Relaxed surfaces of Ge3Co17Ag20Ga (P-3)

Miller indices refer to the conventional cell with roughly a = 5.0 Å, c = 27.2 Å. A slab's termination, or an adsorbate's site, needn't be the most stable one. Unless it was free, the lattice is the bulk crystal's, which may come from another functional.

A (0001) slab with C added as an adsorbate (Ag20CCo17GaGe3, net moment 29 μB), relaxed in r2SCAN with the first 35 atoms held:
42
Lattice="4.9978 0 0 -2.4989 4.3283 0 0 0 39.3759" pbc="T T F"
Ag 1.668 0.002 5.978
Ag 4.162 1.444 5.978
Ag 1.667 2.883 5.978
Ag 0.817 1.443 8.348
Ag -1.658 2.899 8.348
Ag 0.841 4.315 8.348
Ag 2.499 1.443 10.619
Ag 0 0 10.776
Ag 0 2.886 10.765
Ge 2.499 1.443 13.18
Co 0.001 1.457 13.155
Co -1.238 3.599 13.155
Co 1.237 3.6 13.155
Co 1.245 0.719 15.197
Co 3.753 0.719 15.197
Co 0 2.886 15.183
Co 2.499 2.89 15.197
Ge 0 0 17.251
Co 2.499 0 17.251
Co -1.249 2.164 17.251
Co 1.249 2.164 17.251
Co 0 1.438 19.304
Co 2.499 1.443 19.318
Co -1.254 3.609 19.304
Co 1.254 3.609 19.304
Co 1.262 0.728 21.346
Co 3.736 0.729 21.346
Ge 0 2.886 21.321
Co 2.498 2.871 21.346
Ag 0 0 23.725
Ag 2.499 1.443 23.736
Ag 0 2.886 23.882
Ag 1.659 0.013 26.167
Ag 4.157 1.431 26.167
Ag 1.68 2.885 26.167
Ag 0.851 1.464 28.507
Ag 3.344 0.009 28.558
Ag -1.661 2.896 28.557
Ga 0.148 0.233 30.732
Ag 2.543 1.309 31.041
Ag -0.115 2.844 31.015
C 1.845 3.18 31.734

A (0001) slab with CH3 added as an adsorbate (Ag20CCo17GaGe3H3, net moment 29.2 μB), relaxed in r2SCAN with the first 35 atoms held:
45
Lattice="4.9978 0 0 -2.4989 4.3283 0 0 0 39.3759" pbc="T T F"
Ag 1.668 0.002 5.978
Ag 4.162 1.444 5.978
Ag 1.667 2.883 5.978
Ag 0.817 1.443 8.348
Ag -1.658 2.899 8.348
Ag 0.841 4.315 8.348
Ag 2.499 1.443 10.619
Ag 0 0 10.776
Ag 0 2.886 10.765
Ge 2.499 1.443 13.18
Co 0.001 1.457 13.155
Co -1.238 3.599 13.155
Co 1.237 3.6 13.155
Co 1.245 0.719 15.197
Co 3.753 0.719 15.197
Co 0 2.886 15.183
Co 2.499 2.89 15.197
Ge 0 0 17.251
Co 2.499 0 17.251
Co -1.249 2.164 17.251
Co 1.249 2.164 17.251
Co 0 1.438 19.304
Co 2.499 1.443 19.318
Co -1.254 3.609 19.304
Co 1.254 3.609 19.304
Co 1.262 0.728 21.346
Co 3.736 0.729 21.346
Ge 0 2.886 21.321
Co 2.498 2.871 21.346
Ag 0 0 23.725
Ag 2.499 1.443 23.736
Ag 0 2.886 23.882
Ag 1.659 0.013 26.167
Ag 4.157 1.431 26.167
Ag 1.68 2.885 26.167
Ag 3.36 0.003 28.537
Ag 0.82 1.421 28.537
Ag -1.68 2.912 28.536
Ag 2.499 1.447 30.835
Ag 0 2.89 30.83
Ga 0 0.005 31.238
C -0.002 0.003 33.264
H 1.023 0.014 33.635
H 4.473 0.885 33.635
H 1.994 3.437 33.632
